Relaxed structures from a DFT study of gaseous Si(NH2)(OMe)3; name: aminotrimethoxysilane

They can include metastable forms and fragments. An ion may have rearranged or come apart. Learned potentials proposed many of the starting structures.

The neutral form of Si(NH2)(OMe)3 (3 C, 11 H, 1 N, 3 O and 1 Si atoms, singlet), relaxed in ωB97X-D3(BJ):
19
pbc="F F F"
Si 0.169 -0.162 -0.366
N 1.597 -0.367 -1.267
H 2.329 0.323 -1.267
H 1.624 -0.962 -2.078
C -0.771 2.22 -1.131
O -0.974 0.827 -0.992
H 0.108 2.438 -1.763
H -0.627 2.702 -0.149
H -1.659 2.657 -1.613
C -1.835 -1.84 0.192
O -0.505 -1.643 -0.263
H -2.053 -2.918 0.162
H -2.557 -1.308 -0.447
H -1.958 -1.485 1.23
C 1.457 -0.124 1.981
O 0.563 0.505 1.079
H 1.647 0.562 2.82
H 2.417 -0.367 1.495
H 1.027 -1.058 2.379

The cation of Si(NH2)(OMe)3 (3 C, 11 H, 1 N, 3 O and 1 Si atoms, charge +1, doublet), relaxed in ωB97X-D3(BJ):
19
pbc="F F F"
Si 0.206 -0.117 -0.358
N 1.506 -0.544 -1.589
H 2.316 0.05 -1.78
H 1.429 -1.341 -2.224
C -0.676 2.394 -1.091
O -0.604 0.963 -1.211
H -0.35 2.839 -2.041
H -0.043 2.751 -0.265
H -1.724 2.667 -0.905
C -1.799 -1.922 0.222
O -0.479 -1.543 -0.209
H -1.943 -2.976 -0.048
H -2.555 -1.305 -0.283
H -1.885 -1.808 1.312
C 1.334 -0.055 2.154
O 1.002 0.506 0.872
H 0.854 0.554 2.933
H 2.424 -0.015 2.281
H 0.988 -1.097 2.229
